Relaxed surfaces of CO2 (Pa-3)

Miller indices refer to the conventional cell with roughly a = 5.5 Å. A slab's termination, or an adsorbate's site, needn't be the most stable one. Unless it was free, the lattice is the bulk crystal's, which may come from another functional.

A (100) slab (8 C and 16 O atoms), relaxed in r2SCAN+rVV10:
24
Lattice="5.4419 0 0 0 5.4419 0 0 0 22.5226" pbc="T T F"
O 3.349 0.746 6.474
O 4.814 3.467 6.474
C 2.74 0 7.118
C 5.423 2.721 7.118
O 0.603 1.972 7.752
O 2.117 4.693 7.752
O 3.369 2.031 9.23
O 4.794 4.752 9.23
C 0.011 0.001 9.889
C 2.71 2.722 9.889
O 0.671 0.692 10.548
O 2.05 3.413 10.548
O 3.392 0.692 11.975
O 4.771 3.413 11.975
C 2.732 0.001 12.634
C 5.431 2.722 12.634
O 0.648 2.031 13.292
O 2.073 4.752 13.292
O 3.324 1.972 14.77
O 4.838 4.693 14.77
C 0.019 0 15.404
C 2.702 2.721 15.404
O 0.628 0.746 16.048
O 2.093 3.467 16.048

A (111) slab (16 C and 32 O atoms), relaxed in r2SCAN+rVV10:
48
Lattice="7.6961 0 0 3.848 6.665 0 0 0 24.7662" pbc="T T F"
O 0 0 6.448
O 6.786 2.837 7.3
O 9.542 4.458 7.3
O 6.76 6.035 7.3
C 0 0 7.605
C 5.796 3.326 7.652
C 9.614 3.356 7.652
C 7.679 6.648 7.652
O 4.752 0.605 7.988
O 1.996 2.247 7.988
O 4.796 3.813 7.988
O 0 0 8.769
O 7.696 4.443 9.691
O 2.866 0.563 10.4
O 5.775 2.2 10.4
O 2.903 3.901 10.4
C 1.919 1.108 10.791
C 5.777 1.108 10.791
C 3.848 4.449 10.791
C 7.696 4.443 10.851
O 5.777 0.016 11.184
O 0.973 1.654 11.184
O 4.794 4.995 11.184
O 7.696 4.443 12.011
O 3.848 2.222 12.755
O 6.751 1.67 13.583
O 10.571 5.011 13.583
O 5.767 6.649 13.583
C 3.848 2.222 13.915
C 7.696 2.216 13.975
C 5.767 5.557 13.975
C 9.625 5.557 13.975
O 8.641 2.764 14.366
O 5.769 4.465 14.366
O 8.678 6.102 14.366
O 3.848 2.222 15.075
O 0 0 15.997
O 6.748 2.852 16.778
O 9.548 4.418 16.778
O 6.792 6.06 16.778
C 3.865 0.017 17.114
C 1.93 3.309 17.114
C 5.748 3.339 17.114
C 0 0 17.161
O 4.784 0.63 17.467
O 2.002 2.207 17.467
O 4.758 3.828 17.467
O 0 0 18.318

A (210) slab (20 C and 40 O atoms), relaxed in r2SCAN+rVV10:
60
Lattice="5.4419 0 0 0 12.1685 0 0 0 26.986" pbc="T T F"
O 4.74 9.903 6.511
C 5.44 9.666 7.402
O 0.65 0.28 8.256
O 1.959 6.449 8.279
O 0.712 9.417 8.286
C 5.417 1.169 8.572
C 2.699 7.279 8.602
O 4.75 2.072 8.871
O 4.67 5.201 8.912
O 3.443 8.119 8.907
O 3.419 11.236 8.955
C 5.42 4.879 9.732
C 2.734 10.958 9.848
O 2.07 1.607 10.638
O 0.735 4.544 10.55
O 2.048 10.68 10.743
O 0.677 7.624 10.788
C 2.755 2.467 11.011
C 0 8.52 11.076
O 4.788 0.315 11.374
O 3.438 3.33 11.375
O 3.407 6.391 11.392
O 4.766 9.418 11.365
C 0.012 0.015 12.275
C 2.712 6.079 12.265
O 0.687 2.773 13.144
O 2.017 5.765 13.141
O 2.053 8.841 13.203
O 0.678 11.885 13.178
C 0.01 3.659 13.464
C 2.731 9.726 13.522
O 3.399 1.5 13.808
O 4.774 4.544 13.783
O 4.738 7.62 13.845
O 3.408 10.612 13.842
C 2.733 1.202 14.711
C 5.433 7.307 14.721
O 2.067 0.902 15.612
O 2.045 3.967 15.621
O 0.686 6.995 15.594
O 0.717 10.055 15.611
C 2.721 4.865 15.91
C 0.034 10.919 15.975
O 4.769 2.705 16.243
O 3.398 5.762 16.198
O 4.791 11.778 16.348
O 3.456 8.841 16.436
C 0.013 2.428 17.138
C 2.699 8.507 17.254
O 0.698 2.149 18.031
O 0.722 5.267 18.079
O 1.949 8.184 18.074
O 2.029 11.314 18.115
C 2.696 0.048 18.414
C 5.42 6.106 18.384
O 3.371 0.937 18.73
O 3.433 3.969 18.7
O 4.68 6.937 18.707
C 2.719 3.719 19.584
O 2.019 3.483 20.475

A (110) slab (12 C and 24 O atoms), relaxed in r2SCAN+rVV10:
36
Lattice="5.4419 0 0 0 7.6961 0 0 0 24.5347" pbc="T T F"
O 4.712 7.67 6.447
O 0.653 2.796 7.423
C 5.41 3.731 7.426
O 4.732 4.674 7.409
C 5.421 7.609 7.36
O 0.703 7.54 8.27
O 3.42 1.893 8.434
O 2.055 4.813 9.277
C 2.742 5.746 9.349
C 2.721 1.888 9.358
O 3.428 6.679 9.413
O 2.021 1.884 10.285
O 4.769 3.841 10.354
O 4.774 0.932 11.309
C 0.012 3.845 11.291
O 0.693 6.749 11.28
C 0.013 7.689 11.294
O 0.696 3.851 12.227
O 3.417 5.769 12.307
O 2.053 0.992 13.225
C 2.734 1.931 13.24
C 2.733 5.775 13.244
O 3.414 2.871 13.255
O 4.742 0.04 14.25
O 2.048 5.779 14.181
O 0.707 2.941 15.122
C 0 0.036 15.177
C 0.021 3.874 15.185
O 4.776 4.807 15.258
O 0.699 0.031 16.101
O 3.424 2.08 16.265
O 2.011 4.946 17.125
C 2.689 5.889 17.109
O 3.374 6.824 17.112
C 2.7 2.012 17.175
O 1.991 1.95 18.088

A (201) slab (20 C and 40 O atoms), relaxed in r2SCAN+rVV10:
60
Lattice="5.4419 0 0 0 12.1685 0 0 0 25.7691" pbc="T T F"
O 3.564 11.839 6.454
O 4.653 6.866 7.089
C 2.838 12.159 7.297
C 5.358 5.999 7.401
O 4.797 2.169 7.691
O 0.631 5.133 7.694
O 2.094 0.307 8.135
O 3.401 9.436 8.352
C 5.436 2.437 8.62
C 2.745 8.513 8.599
O 2.075 7.594 8.833
O 3.381 4.557 8.948
O 0.641 2.705 9.547
O 4.771 11.897 9.568
C 2.707 4.867 9.839
C 5.44 10.975 9.785
O 0.668 10.05 9.994
O 4.772 6.998 10.147
O 2.033 5.178 10.731
O 3.361 2.126 10.784
C 2.695 1.212 11.043
C 5.441 7.315 11.041
O 2.032 0.296 11.302
O 3.393 9.438 11.374
O 0.668 7.635 11.933
O 4.771 4.546 11.984
C 5.439 3.647 12.284
C 2.72 9.742 12.269
O 0.664 2.747 12.586
O 4.767 11.856 12.606
O 3.385 6.988 13.183
O 2.046 10.047 13.163
C 2.718 6.088 13.485
C 5.441 12.161 13.5
O 3.388 2.1 13.836
O 2.05 5.188 13.785
O 0.672 0.297 14.395
O 4.753 9.439 14.467
C 2.72 2.42 14.729
C 5.416 8.523 14.727
O 4.754 4.557 15.038
O 0.64 7.609 14.986
O 2.051 2.737 15.623
O 3.389 11.853 15.775
C 5.428 4.868 15.93
C 2.719 10.929 15.984
O 3.362 7.03 16.222
O 2.05 10.007 16.201
O 0.66 5.178 16.821
O 4.796 2.141 16.936
C 2.715 7.297 17.149
C 0.024 1.222 17.17
O 0.68 0.299 17.417
O 4.815 9.428 17.634
O 3.352 4.602 18.075
O 2.076 7.566 18.078
C 2.637 3.736 18.368
C 0.117 9.745 18.472
O 1.932 2.869 18.681
O 0.843 10.064 19.315

A (211) slab (20 C and 40 O atoms), relaxed in r2SCAN+rVV10 with the first 24 atoms held:
60
Lattice="7.6961 0 0 0 9.4257 0 0 0 24.6583" pbc="T T F"
O 0.947 3.529 10.372
O 2.871 5.897 10.389
O 3.848 2.755 10.919
O 5.772 5.124 10.936
C 1.924 6.284 10.936
C 5.772 6.284 10.936
O 5.772 7.444 10.936
O 0 0.387 10.953
O 0.977 6.671 11.483
O 2.901 9.039 11.5
C 0 0 12.047
C 3.848 0 12.047
O 4.795 0.387 12.594
O 6.719 2.755 12.611
O 0 9.039 13.141
O 1.924 1.982 13.158
C 1.924 3.142 13.158
C 5.772 3.142 13.158
O 1.924 4.302 13.158
O 3.848 6.671 13.175
O 4.825 3.529 13.705
O 6.749 5.897 13.722
C 0 6.284 14.269
C 3.848 6.284 14.269
O 7.495 6.586 6.446
O 2.756 5.792 7.103
C 7.597 6.248 7.548
C 3.725 6.195 7.594
O 4.704 6.608 8.067
O 6.772 9.042 8.194
C 1.928 0.027 8.698
O 1.869 1.185 8.71
O 3.911 3.537 8.735
O 7.694 5.896 8.654
O 1.995 8.294 8.669
C 5.798 9.409 8.704
O 4.813 0.352 9.198
O 6.805 2.734 9.2
C 0.026 3.129 9.79
C 3.879 3.148 9.826
O 0.948 6.671 14.813
O 2.875 9.057 14.955
C 1.874 0.007 15.411
C 5.747 0.004 15.419
O 5.672 1.161 15.431
O 0.002 3.522 15.437
O 3.854 5.9 15.363
O 5.817 8.271 15.424
O 0.88 0.386 15.87
O 2.93 2.714 15.991
C 0.009 3.146 16.539
C 3.848 3.172 16.535
O 4.766 3.613 17.089
O 6.763 5.911 17.119
O 0.015 2.771 17.633
O 2.028 5.165 17.627
C 1.979 6.324 17.599
C 5.796 6.281 17.645
O 1.922 7.483 17.586
O 4.843 6.66 18.184

A (302) slab (28 C and 56 O atoms), relaxed in r2SCAN+rVV10 with the first 26 atoms held:
84
Lattice="5.4419 0 0 0 19.6212 0 0 0 23.9453" pbc="T T F"
C 0 9.056 10.469
C 2.721 18.867 10.469
O 4.772 1.324 11.049
O 4.772 6.212 11.038
O 3.391 11.134 11.049
O 3.391 16.022 11.038
C 0 5.283 11.224
C 2.721 15.093 11.224
O 0.67 4.354 11.41
O 0.67 9.242 11.398
O 2.051 14.164 11.41
O 2.051 19.052 11.398
C 0 1.509 11.978
C 2.721 11.32 11.978
O 3.391 8.476 12.547
O 4.772 18.286 12.547
O 3.391 3.588 12.559
O 4.772 13.398 12.559
C 2.721 7.547 12.733
C 0 17.357 12.733
O 0.67 1.695 12.907
O 2.051 6.618 12.919
O 2.051 11.506 12.907
O 0.67 16.428 12.919
C 2.721 3.773 13.488
C 0 13.584 13.488
O 4.749 4.396 6.442
O 3.414 14.207 6.442
O 4.673 9.119 6.481
O 3.49 18.93 6.481
C 5.374 8.217 6.684
C 2.789 18.028 6.684
O 0.643 7.318 6.868
O 2.078 17.128 6.868
C 5.427 4.508 7.374
C 2.736 14.319 7.374
O 4.748 1.698 8.035
O 3.398 6.604 8.037
O 3.415 11.508 8.035
O 4.765 16.415 8.037
C 5.408 0.754 8.175
C 2.755 10.565 8.175
O 0.677 4.612 8.304
O 2.083 9.626 8.303
O 2.044 14.422 8.304
O 0.638 19.437 8.303
C 2.71 6.787 8.951
C 0.011 16.598 8.951
O 4.773 8.872 9.539
O 3.39 18.683 9.539
O 3.39 3.969 9.574
O 4.773 13.78 9.574
C 2.722 3.029 9.692
C 5.441 12.84 9.692
O 2.052 2.087 9.803
O 0.669 11.898 9.803
O 2.021 6.971 9.868
O 0.7 16.782 9.868
O 4.78 5.893 14.057
O 3.383 15.703 14.057
O 3.413 0.919 14.163
O 4.75 10.73 14.163
C 5.431 9.797 14.278
C 2.732 19.608 14.278
O 2.051 3.957 14.416
O 0.668 8.865 14.403
O 0.67 13.768 14.416
O 2.053 18.676 14.403
C 5.437 6.047 15.003
C 2.726 15.858 15.003
O 4.799 3.255 15.574
O 3.364 13.065 15.574
C 0.041 2.332 15.738
O 3.341 8.13 15.727
C 2.68 12.143 15.738
O 4.822 17.94 15.727
O 0.717 1.406 15.923
O 2.004 11.217 15.923
O 0.642 6.202 15.952
O 2.079 16.013 15.952
C 2.594 8.343 16.595
C 0.127 18.153 16.595
O 1.866 8.558 17.468
O 0.855 18.369 17.468

A (221) slab (24 C and 48 O atoms), relaxed in r2SCAN+rVV10 with the first 28 atoms held:
72
Lattice="7.6961 0 0 3.848 11.5441 0 0 0 24.7832" pbc="T T F"
C 1.924 4.489 10.347
C 5.772 4.489 10.347
O 8.673 5.121 10.571
O 7.696 8.012 10.557
O 6.749 0.651 11.031
O 5.772 3.542 11.017
C 3.848 1.283 11.254
C 7.696 1.283 11.254
O 0.947 1.914 11.478
O 5.772 10.567 11.492
O 10.567 8.989 11.938
O 3.848 6.098 11.952
C 5.772 9.62 12.161
C 9.62 9.62 12.161
O 3.848 1.598 12.371
O 8.673 10.252 12.385
O 6.749 5.782 12.845
O 5.772 8.673 12.831
C 3.848 6.413 13.068
C 7.696 6.413 13.068
O 1.924 4.154 13.306
O 8.643 7.045 13.292
O 6.719 2.575 13.752
O 3.848 11.228 13.766
C 1.924 3.207 13.975
C 5.772 3.207 13.975
O 4.825 3.838 14.199
O 3.848 6.729 14.185
O 7.616 2.258 6.456
O 2.923 1.953 7.407
C 3.886 2.557 7.642
C 7.698 2.567 7.568
O 5.707 0.29 7.863
O 4.843 3.175 7.861
O 7.732 7.367 8.327
O 6.794 10.325 8.3
C 5.81 10.899 8.513
C 9.628 10.879 8.516
O 7.785 2.889 8.683
O 4.815 11.466 8.709
O 2.982 6.938 9.194
O 9.709 9.913 9.156
C 3.88 7.639 9.405
C 7.713 7.687 9.439
O 4.78 8.348 9.598
O 5.77 5.438 9.682
O 3.847 0.967 10.138
O 2.869 3.859 10.107
O 1.926 2.258 14.643
O 6.761 10.891 14.737
C 0.006 0.007 14.882
C 3.853 0.009 14.901
O 4.793 0.665 15.072
O 9.553 9.29 15.186
O 7.684 4.809 15.634
O 6.743 7.785 15.61
C 9.626 8.319 15.82
C 5.749 8.351 15.815
O 7.707 0.327 15.995
O 4.765 8.925 16.032
O 2.946 4.437 16.549
O 9.691 7.359 16.465
C 3.865 5.13 16.712
C 7.687 5.128 16.754
O 4.78 5.818 16.892
O 5.667 2.839 17.032
O 2.801 1.225 17.379
C 1.856 1.864 17.596
C 5.736 1.857 17.653
O 0.918 2.503 17.834
O 7.69 5.447 17.866
O 5.797 0.888 18.283
